Relaxed surfaces of AsGa2ZnCuNi5 (R3m)

Miller indices refer to the conventional cell with roughly a = 4.0 Å, c = 24.8 Å. A slab's termination, or an adsorbate's site, needn't be the most stable one. Unless it was free, the lattice is the bulk crystal's, which may come from another functional.

A (0001) slab (1 As, 1 Cu, 2 Ga, 5 Ni and 1 Zn atoms), relaxed in RPBE with the first 5 atoms held:
10
Lattice="4.1321 0 0 -2.0661 3.5785 0 0 0 21.8006" pbc="T T F"
Ni 0 0 6.104
Zn 0 2.386 6.55
Ni 2.066 1.193 7.541
Ga 0 0 8.393
Ni 0 2.386 9.303
Ga 2.066 1.193 10.205
Ni 0 0 10.875
Cu 0 2.386 11.886
Ni 2.066 1.193 12.664
As 0 0 13.293

A (0001) slab (1 As, 1 Cu, 2 Ga, 5 Ni and 1 Zn atoms), relaxed in RPBE with the first 6 atoms held:
10
Lattice="4.1321 0 0 -2.0661 3.5785 0 0 0 21.8006" pbc="T T F"
As 0 0 5.952
Ni 2.066 1.193 6.574
Cu 0 2.386 7.386
Ni 0 0 8.37
Ga 2.066 1.193 9.026
Ni 0 2.386 9.998
Ga 0 0 10.828
Ni 2.066 1.193 11.726
Zn 0 2.386 12.716
Ni 0 0 13.122

A (0001) slab with H added as an adsorbate (3 As, 3 Cu, 6 Ga, 1 H, 15 Ni and 3 Zn atoms), relaxed in RPBE with the first 18 atoms held:
31
Lattice="0 7.1571 0 -6.1982 3.5785 0 0 0 21.8006" pbc="T T F"
As 0 0 5.952
As -2.066 3.579 5.952
As -4.132 7.157 5.952
Ni -2.066 1.193 6.574
Ni -4.132 4.771 6.574
Ni 0 4.771 6.574
Cu -4.132 2.386 7.386
Cu 0 2.386 7.386
Cu -2.066 5.964 7.386
Ni 0 0 8.37
Ni -2.066 3.579 8.37
Ni -4.132 7.157 8.37
Ga -2.066 1.193 9.026
Ga -4.132 4.771 9.026
Ga 0 4.771 9.026
Ni -4.132 2.386 9.998
Ni 0 2.386 9.998
Ni -2.066 5.964 9.998
Ga -2.046 3.567 10.899
Ga -0.021 7.145 10.899
Ga -4.132 7.181 10.899
Ni -4.132 4.771 11.338
Ni -2.066 1.193 11.686
Ni 0 4.771 11.686
Zn -0.453 2.647 12.962
Zn -1.613 6.226 12.962
Zn -4.132 9.019 12.962
Ni -5.477 3.995 13.163
Ni -2.788 3.995 13.163
Ni -4.132 6.324 13.163
H -4.132 4.771 13.928

A (0001) slab with H added as an adsorbate (3 As, 3 Cu, 6 Ga, 1 H, 15 Ni and 3 Zn atoms), relaxed in RPBE with the first 18 atoms held:
31
Lattice="0 7.1571 0 -6.1982 3.5785 0 0 0 21.8006" pbc="T T F"
As 0 0 5.952
As -2.066 3.579 5.952
As -4.132 7.157 5.952
Ni -2.066 1.193 6.574
Ni -4.132 4.771 6.574
Ni 0 4.771 6.574
Cu -4.132 2.386 7.386
Cu 0 2.386 7.386
Cu -2.066 5.964 7.386
Ni 0 0 8.37
Ni -2.066 3.579 8.37
Ni -4.132 7.157 8.37
Ga -2.066 1.193 9.026
Ga -4.132 4.771 9.026
Ga 0 4.771 9.026
Ni -4.132 2.386 9.998
Ni 0 2.386 9.998
Ni -2.066 5.964 9.998
Ga -2.061 3.553 10.819
Ga -0.009 7.147 10.825
Ga -4.121 7.153 10.827
Ni -4.12 4.74 11.702
Ni -0.005 4.732 11.73
Ni -2.053 8.284 11.889
Zn -2.066 5.827 12.739
Zn -6.112 5.938 12.705
Zn -4.201 9.538 12.692
Ni -2.045 3.412 13.125
Ni -4.075 7.133 13.128
Ni -0.042 7.114 13.124
H -2.337 1.796 13.406

A (0001) slab with H added as an adsorbate (3 As, 3 Cu, 6 Ga, 1 H, 15 Ni and 3 Zn atoms), relaxed in RPBE with the first 18 atoms held:
31
Lattice="0 7.1571 0 -6.1982 3.5785 0 0 0 21.8006" pbc="T T F"
As 0 0 5.952
As -2.066 3.579 5.952
As -4.132 7.157 5.952
Ni -2.066 1.193 6.574
Ni -4.132 4.771 6.574
Ni 0 4.771 6.574
Cu -4.132 2.386 7.386
Cu 0 2.386 7.386
Cu -2.066 5.964 7.386
Ni 0 0 8.37
Ni -2.066 3.579 8.37
Ni -4.132 7.157 8.37
Ga -2.066 1.193 9.026
Ga -4.132 4.771 9.026
Ga 0 4.771 9.026
Ni -4.132 2.386 9.998
Ni 0 2.386 9.998
Ni -2.066 5.964 9.998
Ga 0 0 10.812
Ga -2.066 3.579 10.82
Ga -4.132 7.157 10.82
Ni -2.076 1.198 11.699
Ni -4.122 4.777 11.699
Ni 0 4.76 11.699
Zn -4.155 2.399 12.743
Zn 0 2.359 12.743
Zn -2.043 5.977 12.743
Ni -2.066 3.579 13.102
Ni -4.132 7.157 13.102
Ni 0 0 13.186
H 0 0 14.687

A (0001) slab (3 As, 3 Cu, 6 Ga, 15 Ni and 3 Zn atoms), relaxed in RPBE with the first 18 atoms held:
30
Lattice="0 7.1571 0 -6.1982 3.5785 0 0 0 21.8006" pbc="T T F"
As 0 0 5.952
As -2.066 3.579 5.952
As -4.132 7.157 5.952
Ni -2.066 1.193 6.574
Ni -4.132 4.771 6.574
Ni 0 4.771 6.574
Cu -4.132 2.386 7.386
Cu 0 2.386 7.386
Cu -2.066 5.964 7.386
Ni 0 0 8.37
Ni -2.066 3.579 8.37
Ni -4.132 7.157 8.37
Ga -2.066 1.193 9.026
Ga -4.132 4.771 9.026
Ga 0 4.771 9.026
Ni -4.132 2.386 9.998
Ni 0 2.386 9.998
Ni -2.066 5.964 9.998
Ga -2.046 3.567 10.913
Ga -0.021 7.145 10.913
Ga -4.132 7.181 10.913
Ni -4.132 4.771 11.351
Ni -2.066 1.193 11.659
Ni 0 4.771 11.659
Zn -0.435 2.637 12.959
Zn -1.631 6.215 12.959
Zn -4.132 9.04 12.959
Ni -5.467 4.001 13.156
Ni -2.797 4.001 13.156
Ni -4.132 6.313 13.156

A (1 0 -1 10) slab (4 As, 4 Cu, 8 Ga, 20 Ni and 4 Zn atoms), relaxed in RPBE with the first 20 atoms held:
40
Lattice="4.1321 0 0 0 14.6727 0 0 0 20.5632" pbc="T T F"
Zn 0 11.819 5.555
Ga 0 3.038 5.687
Ga 0 14.665 5.821
Cu 0 5.885 5.945
As 0 8.823 5.926
Ni 2.066 1.546 5.969
Ni 2.066 7.546 6.005
Ni 2.066 4.309 6.079
Ni 2.066 10.339 6.096
Ni 2.066 13.173 6.109
Zn 2.066 0.081 7.937
Ni 0 1.54 7.948
Ga 2.066 5.973 7.904
Ni 0 10.37 7.91
Ga 2.066 2.938 8.044
Ni 0 4.437 7.999
Ni 0 7.325 8.065
Cu 2.066 8.797 8.058
As 2.066 11.719 8.076
Ni 0 13.203 8.052
Zn 0 2.991 9.958
Ga 0 8.892 9.953
Ni 2.066 13.253 9.958
As 0 0.004 10.14
Ni 2.066 1.485 10.13
Ni 2.066 4.425 10.09
Ni 2.066 7.319 10.05
Ni 2.066 10.262 10.11
Cu 0 11.659 10.073
Ga 0 5.857 10.154
Ni 0 13.156 11.942
Ni 0 1.567 11.959
Ni 0 4.284 12.046
Ni 0 7.492 11.986
Ni 0 10.212 12.062
Ga 2.066 11.817 12.173
As 2.066 2.872 12.274
Zn 2.066 5.933 12.266
Cu 2.066 14.606 12.25
Ga 2.066 8.814 12.384

A (1 0 -1 10) slab (4 As, 4 Cu, 8 Ga, 20 Ni and 4 Zn atoms), relaxed in RPBE with the first 20 atoms held:
40
Lattice="4.1321 0 0 0 14.6727 0 0 0 20.5632" pbc="T T F"
Ga 2.066 8.791 5.659
As 2.066 2.861 5.792
Zn 2.066 5.911 5.795
Cu 2.066 14.612 5.765
Ga 2.066 11.812 5.862
Ni 0 4.305 5.999
Ni 0 10.197 5.976
Ni 0 13.176 6.037
Ni 0 1.538 6.085
Ni 0 7.456 6.063
Ni 2.066 1.44 7.927
Ga 0 5.847 7.935
Ni 2.066 10.234 7.915
Cu 0 11.707 7.922
As 0 14.628 7.904
Zn 0 2.99 8.043
Ni 2.066 4.449 8.032
Ni 2.066 7.347 7.98
Ga 0 8.882 8.076
Ni 2.066 13.279 8.069
Cu 2.066 8.848 9.913
Ni 0 1.414 9.964
Ga 2.066 2.876 9.982
Ni 0 4.441 10.036
As 2.066 11.703 9.993
Ni 0 13.181 9.952
Zn 2.066 0.062 10.12
Ni 0 7.414 10.086
Ni 0 10.338 10.147
Ga 2.066 5.97 10.176
Ni 2.066 4.247 11.933
Ni 2.066 13.154 11.949
Ni 2.066 7.609 11.998
Ni 2.066 10.33 11.96
Ni 2.066 1.517 12.078
Cu 0 5.863 12.093
As 0 8.852 12.179
Ga 0 14.647 12.216
Ga 0 2.987 12.322
Zn 0 11.809 12.506

A (1 0 -1 10) slab with H added as an adsorbate (8 As, 8 Cu, 16 Ga, 1 H, 40 Ni and 8 Zn atoms), relaxed in RPBE with the first 40 atoms held:
81
Lattice="8.2643 0 0 0 14.6727 0 0 0 20.5632" pbc="T T F"
Ga 2.066 8.791 5.659
Ga 6.198 8.791 5.659
As 2.066 2.861 5.792
As 6.198 2.861 5.792
Zn 2.066 5.911 5.795
Zn 6.198 5.911 5.795
Cu 2.066 14.612 5.765
Cu 6.198 14.612 5.765
Ga 2.066 11.812 5.862
Ga 6.198 11.812 5.862
Ni 0 4.305 5.999
Ni 4.132 4.305 5.999
Ni 0 10.197 5.976
Ni 4.132 10.197 5.976
Ni 0 13.176 6.037
Ni 4.132 13.176 6.037
Ni 0 1.538 6.085
Ni 4.132 1.538 6.085
Ni 0 7.456 6.063
Ni 4.132 7.456 6.063
Ni 2.066 1.44 7.927
Ni 6.198 1.44 7.927
Ga 0 5.847 7.935
Ga 4.132 5.847 7.935
Ni 2.066 10.234 7.915
Ni 6.198 10.234 7.915
Cu 0 11.707 7.922
Cu 4.132 11.707 7.922
As 0 14.628 7.904
As 4.132 14.628 7.904
Zn 0 2.99 8.043
Zn 4.132 2.99 8.043
Ni 2.066 4.449 8.032
Ni 6.198 4.449 8.032
Ni 2.066 7.347 7.98
Ni 6.198 7.347 7.98
Ga 0 8.882 8.076
Ga 4.132 8.882 8.076
Ni 2.066 13.279 8.069
Ni 6.198 13.279 8.069
Cu 6.2 8.864 9.905
Ni 0.012 13.184 9.947
Ni 4.129 13.184 9.947
Ni 0.018 1.423 9.961
Ni 4.122 1.42 9.957
Ga 2.068 2.936 10.028
Ga 6.199 2.867 9.977
Ni 4.14 4.456 10.034
Ni 8.253 4.457 10.024
Cu 2.067 8.78 9.964
As 2.072 11.7 10.014
As 6.201 11.711 9.984
Zn 2.069 0.073 10.134
Zn 6.203 0.064 10.117
Ga 2.072 5.972 10.08
Ni 4.157 7.392 10.064
Ni 8.242 7.387 10.05
Ni 0.024 10.334 10.134
Ni 4.113 10.327 10.144
Ga 6.209 5.963 10.213
Ni 6.214 4.214 11.93
Ni 6.202 10.358 11.94
Ni 2.072 13.149 11.949
Ni 2.087 4.443 12.018
Ni 6.219 7.656 11.989
Ni 2.073 10.256 11.967
Ni 6.204 13.157 11.952
Ni 6.204 1.505 12.078
Ni 2.074 1.579 12.072
Cu 4.233 5.873 12.121
Ni 2.08 7.382 12.072
As 0.034 8.834 12.142
Cu 8.234 5.863 12.154
As 4.116 8.813 12.162
Ga 0.012 14.655 12.21
Ga 4.133 14.656 12.208
Ga 0.034 3.016 12.307
Ga 4.122 3.019 12.318
Zn 0.011 11.804 12.497
Zn 4.133 11.805 12.496
H 1.686 5.928 12.88

A (1 0 -1 10) slab with H added as an adsorbate (8 As, 8 Cu, 16 Ga, 1 H, 40 Ni and 8 Zn atoms), relaxed in RPBE with the first 40 atoms held:
81
Lattice="8.2643 0 0 0 14.6727 0 0 0 20.5632" pbc="T T F"
Zn 0 11.819 5.555
Zn 4.132 11.819 5.555
Ga 0 3.038 5.687
Ga 4.132 3.038 5.687
Ga 0 14.665 5.821
Ga 4.132 14.665 5.821
Cu 0 5.885 5.945
Cu 4.132 5.885 5.945
As 0 8.823 5.926
As 4.132 8.823 5.926
Ni 2.066 1.546 5.969
Ni 6.198 1.546 5.969
Ni 2.066 7.546 6.005
Ni 6.198 7.546 6.005
Ni 2.066 4.309 6.079
Ni 6.198 4.309 6.079
Ni 2.066 10.339 6.096
Ni 6.198 10.339 6.096
Ni 2.066 13.173 6.109
Ni 6.198 13.173 6.109
Zn 2.066 0.081 7.937
Zn 6.198 0.081 7.937
Ni 0 1.54 7.948
Ni 4.132 1.54 7.948
Ga 2.066 5.973 7.904
Ga 6.198 5.973 7.904
Ni 0 10.37 7.91
Ni 4.132 10.37 7.91
Ga 2.066 2.938 8.044
Ga 6.198 2.938 8.044
Ni 0 4.437 7.999
Ni 4.132 4.437 7.999
Ni 0 7.325 8.065
Ni 4.132 7.325 8.065
Cu 2.066 8.797 8.058
Cu 6.198 8.797 8.058
As 2.066 11.719 8.076
As 6.198 11.719 8.076
Ni 0 13.203 8.052
Ni 4.132 13.203 8.052
Ga 0.002 8.9 9.946
As 0.001 0.016 10.014
Zn 0.004 2.954 9.975
Zn 4.137 2.991 9.953
Ga 4.135 8.895 9.952
Ni 2.075 13.274 9.965
Ni 6.204 13.275 9.976
Ni 2.076 1.463 10.144
Ni 2.062 4.42 10.08
Ni 6.21 4.419 10.084
Ga 4.135 5.859 10.145
Ni 2.062 7.323 10.052
Ni 6.206 7.323 10.051
Ni 2.059 10.278 10.098
Ni 6.21 10.279 10.102
Cu 0.002 11.709 10.111
Cu 4.136 11.66 10.06
Ni 6.2 1.467 10.162
Ga 0.002 5.849 10.179
As 4.129 14.661 10.172
Ni 8.247 1.409 12.016
Ni 4.114 1.58 11.956
Ni 8.257 4.205 12.045
Ni 4.143 4.295 12.034
Ni 0.002 7.529 11.977
Ni 4.133 7.493 11.983
Ni 4.118 13.116 11.954
Ni 8.253 13.29 11.978
Ni 4.133 10.217 12.054
Ni 8.263 10.231 12.056
Zn 2.059 5.928 12.247
Zn 6.21 5.93 12.248
Ga 2.035 11.823 12.164
Ga 6.216 11.827 12.174
As 2.065 2.896 12.254
As 6.198 2.864 12.28
Cu 2.104 14.6 12.34
Cu 6.118 14.599 12.294
Ga 2.071 8.822 12.379
Ga 6.194 8.822 12.378
H 0.366 14.652 12.925

A (1 0 -1 10) slab with H added as an adsorbate (8 As, 8 Cu, 16 Ga, 1 H, 40 Ni and 8 Zn atoms), relaxed in RPBE with the first 40 atoms held:
81
Lattice="8.2643 0 0 0 14.6727 0 0 0 20.5632" pbc="T T F"
Ga 2.066 8.791 5.659
Ga 6.198 8.791 5.659
As 2.066 2.861 5.792
As 6.198 2.861 5.792
Zn 2.066 5.911 5.795
Zn 6.198 5.911 5.795
Cu 2.066 14.612 5.765
Cu 6.198 14.612 5.765
Ga 2.066 11.812 5.862
Ga 6.198 11.812 5.862
Ni 0 4.305 5.999
Ni 4.132 4.305 5.999
Ni 0 10.197 5.976
Ni 4.132 10.197 5.976
Ni 0 13.176 6.037
Ni 4.132 13.176 6.037
Ni 0 1.538 6.085
Ni 4.132 1.538 6.085
Ni 0 7.456 6.063
Ni 4.132 7.456 6.063
Ni 2.066 1.44 7.927
Ni 6.198 1.44 7.927
Ga 0 5.847 7.935
Ga 4.132 5.847 7.935
Ni 2.066 10.234 7.915
Ni 6.198 10.234 7.915
Cu 0 11.707 7.922
Cu 4.132 11.707 7.922
As 0 14.628 7.904
As 4.132 14.628 7.904
Zn 0 2.99 8.043
Zn 4.132 2.99 8.043
Ni 2.066 4.449 8.032
Ni 6.198 4.449 8.032
Ni 2.066 7.347 7.98
Ni 6.198 7.347 7.98
Ga 0 8.882 8.076
Ga 4.132 8.882 8.076
Ni 2.066 13.279 8.069
Ni 6.198 13.279 8.069
Cu 6.198 8.859 9.907
Ni 0.007 13.185 9.945
Ni 4.125 13.185 9.945
Ni 0.011 1.419 9.957
Ni 4.121 1.419 9.957
Ga 2.066 2.929 10.02
Ga 6.198 2.871 9.98
Ni 4.142 4.459 10.029
Ni 8.255 4.459 10.029
Cu 2.066 8.787 9.957
As 2.066 11.702 10.011
As 6.198 11.711 9.988
Zn 2.066 0.071 10.137
Zn 6.198 0.063 10.12
Ga 2.066 5.97 10.086
Ni 4.153 7.387 10.059
Ni 8.243 7.387 10.059
Ni 0.018 10.331 10.139
Ni 4.114 10.331 10.139
Ga 6.198 5.965 10.214
Ni 6.198 4.225 11.938
Ni 6.198 10.352 11.942
Ni 2.066 4.412 12.009
Ni 6.198 7.646 11.996
Ni 2.066 10.265 11.962
Ni 2.066 13.148 11.953
Ni 6.198 13.155 11.953
Ni 6.198 1.508 12.078
Ni 2.066 1.579 12.072
Cu 4.169 5.866 12.137
Cu 8.228 5.866 12.137
Ni 2.066 7.413 12.062
As 0.02 8.826 12.154
As 4.112 8.826 12.154
Ga 0.005 14.654 12.21
Ga 4.127 14.654 12.21
Ga 0.016 3.015 12.315
Ga 4.116 3.015 12.315
Zn 0.004 11.803 12.505
Zn 4.128 11.803 12.505
H 2.066 5.925 12.867

A (1 0 -1 10) slab with H added as an adsorbate (8 As, 8 Cu, 16 Ga, 1 H, 40 Ni and 8 Zn atoms), relaxed in RPBE with the first 40 atoms held:
81
Lattice="8.2643 0 0 0 14.6727 0 0 0 20.5632" pbc="T T F"
Zn 0 11.819 5.555
Zn 4.132 11.819 5.555
Ga 0 3.038 5.687
Ga 4.132 3.038 5.687
Ga 0 14.665 5.821
Ga 4.132 14.665 5.821
Cu 0 5.885 5.945
Cu 4.132 5.885 5.945
As 0 8.823 5.926
As 4.132 8.823 5.926
Ni 2.066 1.546 5.969
Ni 6.198 1.546 5.969
Ni 2.066 7.546 6.005
Ni 6.198 7.546 6.005
Ni 2.066 4.309 6.079
Ni 6.198 4.309 6.079
Ni 2.066 10.339 6.096
Ni 6.198 10.339 6.096
Ni 2.066 13.173 6.109
Ni 6.198 13.173 6.109
Zn 2.066 0.081 7.937
Zn 6.198 0.081 7.937
Ni 0 1.54 7.948
Ni 4.132 1.54 7.948
Ga 2.066 5.973 7.904
Ga 6.198 5.973 7.904
Ni 0 10.37 7.91
Ni 4.132 10.37 7.91
Ga 2.066 2.938 8.044
Ga 6.198 2.938 8.044
Ni 0 4.437 7.999
Ni 4.132 4.437 7.999
Ni 0 7.325 8.065
Ni 4.132 7.325 8.065
Cu 2.066 8.797 8.058
Cu 6.198 8.797 8.058
As 2.066 11.719 8.076
As 6.198 11.719 8.076
Ni 0 13.203 8.052
Ni 4.132 13.203 8.052
Ga 4.125 8.887 9.941
Ga 8.257 8.902 9.931
Zn 4.125 2.994 9.958
Zn 8.258 2.984 9.955
Ni 2.054 13.253 9.957
Ni 6.199 13.253 9.957
Ni 2.061 1.486 10.132
Ni 6.188 1.487 10.132
Ni 2.051 4.42 10.082
Ni 6.199 4.419 10.083
Ga 4.126 5.844 10.129
Ni 2.046 7.327 10.068
Ni 6.203 7.328 10.069
Ni 2.062 10.264 10.125
Ni 6.186 10.264 10.128
Cu 8.257 11.648 10.097
Cu 4.125 11.67 10.06
As 4.126 14.669 10.129
As 8.258 14.66 10.13
Ga 8.257 5.862 10.185
Ni 8.255 1.533 11.943
Ni 4.123 1.56 11.946
Ni 4.123 13.162 11.942
Ni 8.254 4.242 12.05
Ni 4.122 4.292 12.041
Ni 4.122 7.416 11.982
Ni 8.254 7.568 12.02
Ni 8.255 13.162 11.96
Ni 8.252 10.177 12.102
Ni 4.122 10.256 12.055
Ga 2.053 11.83 12.187
Ga 6.19 11.832 12.189
Cu 2.061 14.603 12.247
Cu 6.185 14.603 12.246
As 2.058 2.868 12.282
As 6.188 2.868 12.282
Zn 2.036 5.909 12.26
Zn 6.208 5.909 12.26
Ga 2.146 8.808 12.294
Ga 6.097 8.807 12.299
H 8.254 8.855 13.112

A (11-20) slab with H added as an adsorbate (4 As, 4 Cu, 8 Ga, 1 H, 20 Ni and 4 Zn atoms), relaxed in RPBE with the first 20 atoms held:
41
Lattice="7.1571 0 0 2.3857 8.544 0 0 0 20.3382" pbc="T T F"
Zn 4.67 1.75 5.634
Ga 2.317 3.471 5.638
Ga 7.117 5.061 5.624
As 2.471 8.433 5.753
Ni 7.117 2.484 5.883
Ni 4.745 4.281 5.939
Ni 2.334 5.927 5.93
Cu 4.768 6.85 5.884
Ni 7.385 7.538 6.029
Ni 2.211 1.02 6.085
As 5.954 8.442 7.703
Ni 5.922 0.787 7.752
Ni 3.497 2.74 7.789
Ni 6.16 5.867 7.787
Ga 5.98 3.355 7.852
Ga 3.648 5.354 7.875
Ni 1.237 4.329 7.988
Ni 3.523 7.976 7.994
Zn 1.11 1.884 8.062
Cu 8.489 6.791 8.091
Zn 4.649 1.858 9.784
Cu 4.926 6.764 9.77
Ni 4.805 4.308 9.851
Ga 7.214 5.334 9.929
Ni 7.102 7.945 9.855
Ga 2.367 3.362 10.006
Ni 2.576 5.866 10.041
Ni 2.293 0.776 10.11
Ni 7.053 2.725 10.051
As 2.365 8.404 10.163
Ni 5.742 0.954 11.754
Ni 3.814 7.467 11.823
Ni 8.196 4.288 11.945
Ni 3.445 2.443 11.976
Ni 5.967 5.832 11.968
Cu 8.379 6.836 12.016
As 5.993 8.43 12.068
Zn 1.013 1.719 12.222
Ga 5.784 3.37 12.151
Ga 3.507 5.021 12.208
H 7.42 5.562 12.814

A (11-20) slab with H added as an adsorbate (4 As, 4 Cu, 8 Ga, 1 H, 20 Ni and 4 Zn atoms), relaxed in RPBE with the first 20 atoms held:
41
Lattice="7.1571 0 0 2.3857 8.544 0 0 0 20.3382" pbc="T T F"
Zn 4.67 1.75 5.634
Ga 2.317 3.471 5.638
Ga 7.117 5.061 5.624
As 2.471 8.433 5.753
Ni 7.117 2.484 5.883
Ni 4.745 4.281 5.939
Ni 2.334 5.927 5.93
Cu 4.768 6.85 5.884
Ni 7.385 7.538 6.029
Ni 2.211 1.02 6.085
As 5.954 8.442 7.703
Ni 5.922 0.787 7.752
Ni 3.497 2.74 7.789
Ni 6.16 5.867 7.787
Ga 5.98 3.355 7.852
Ga 3.648 5.354 7.875
Ni 1.237 4.329 7.988
Ni 3.523 7.976 7.994
Zn 1.11 1.884 8.062
Cu 8.489 6.791 8.091
Zn 4.622 1.764 9.832
Ni 4.749 4.232 9.834
Cu 4.741 6.728 9.813
Ni 6.983 7.852 9.851
As 9.405 8.418 9.949
Ga 2.349 3.26 10.009
Ga 7.114 5.252 9.979
Ni 2.436 5.751 10.048
Ni 7.012 2.491 10.066
Ni 2.201 0.718 10.162
Ni 5.829 0.741 11.871
Ni 8.197 4.156 11.871
Ni 5.713 5.84 11.897
Ni 3.44 7.582 11.887
Ni 3.502 2.293 11.984
Cu 8.187 6.679 12.073
As 5.896 8.303 12.06
Ga 5.795 3.327 12.173
Ga 3.405 4.956 12.189
Zn 1.031 1.688 12.277
H 9.168 8.062 12.723

A (11-20) slab with H added as an adsorbate (4 As, 4 Cu, 8 Ga, 1 H, 20 Ni and 4 Zn atoms), relaxed in RPBE with the first 20 atoms held:
41
Lattice="7.1571 0 0 2.3857 8.544 0 0 0 20.3382" pbc="T T F"
Zn 4.67 1.75 5.634
Ga 2.317 3.471 5.638
Ga 7.117 5.061 5.624
As 2.471 8.433 5.753
Ni 7.117 2.484 5.883
Ni 4.745 4.281 5.939
Ni 2.334 5.927 5.93
Cu 4.768 6.85 5.884
Ni 7.385 7.538 6.029
Ni 2.211 1.02 6.085
As 5.954 8.442 7.703
Ni 5.922 0.787 7.752
Ni 3.497 2.74 7.789
Ni 6.16 5.867 7.787
Ga 5.98 3.355 7.852
Ga 3.648 5.354 7.875
Ni 1.237 4.329 7.988
Ni 3.523 7.976 7.994
Zn 1.11 1.884 8.062
Cu 8.489 6.791 8.091
Cu 4.994 6.874 9.749
Zn 4.763 1.966 9.786
Ga 2.472 3.446 9.932
Ni 4.878 4.411 9.877
Ni 7.207 8.04 9.91
Ni 2.483 0.881 9.976
Ga 7.313 5.418 10.002
Ni 2.651 5.981 10.035
As 0.05 0.028 10.12
Ni 7.158 2.864 10.053
Ni 5.879 1.204 11.777
Ni 3.93 7.785 11.784
Ni 6.079 6.15 11.931
Ni 3.636 2.785 11.984
Ni 1.443 4.351 11.955
Cu 8.522 6.968 11.978
As 3.773 0.079 12.098
Zn 1.185 1.803 12.154
Ga 6.061 3.665 12.193
Ga 3.749 5.349 12.151
H 2.321 3.259 12.926

A (11-20) slab (4 As, 4 Cu, 8 Ga, 20 Ni and 4 Zn atoms), relaxed in RPBE with the first 20 atoms held:
40
Lattice="7.1571 0 0 2.3857 8.544 0 0 0 20.3382" pbc="T T F"
Zn 4.67 1.75 5.634
Ga 2.317 3.471 5.638
Ga 7.117 5.061 5.624
As 2.471 8.433 5.753
Ni 7.117 2.484 5.883
Ni 4.745 4.281 5.939
Ni 2.334 5.927 5.93
Cu 4.768 6.85 5.884
Ni 7.385 7.538 6.029
Ni 2.211 1.02 6.085
As 5.954 8.442 7.703
Ni 5.922 0.787 7.752
Ni 3.497 2.74 7.789
Ni 6.16 5.867 7.787
Ga 5.98 3.355 7.852
Ga 3.648 5.354 7.875
Ni 1.237 4.329 7.988
Ni 3.523 7.976 7.994
Zn 1.11 1.884 8.062
Cu 8.489 6.791 8.091
Cu 4.909 6.793 9.749
Zn 4.682 1.881 9.777
Ni 4.818 4.327 9.849
Ni 7.097 7.973 9.842
Ni 7.073 2.736 10.046
Ga 2.402 3.36 9.984
Ga 7.227 5.354 9.962
Ni 2.33 0.797 10.098
Ni 2.585 5.867 10.051
As 2.371 8.439 10.134
Ni 5.784 1.017 11.752
Ni 3.802 7.544 11.814
Ni 8.318 4.283 11.896
Ni 5.913 5.926 11.906
Ni 3.528 2.483 11.957
Cu 8.346 6.852 11.953
As 6.049 8.431 12.083
Zn 1.08 1.75 12.209
Ga 5.887 3.468 12.196
Ga 3.538 5.066 12.213
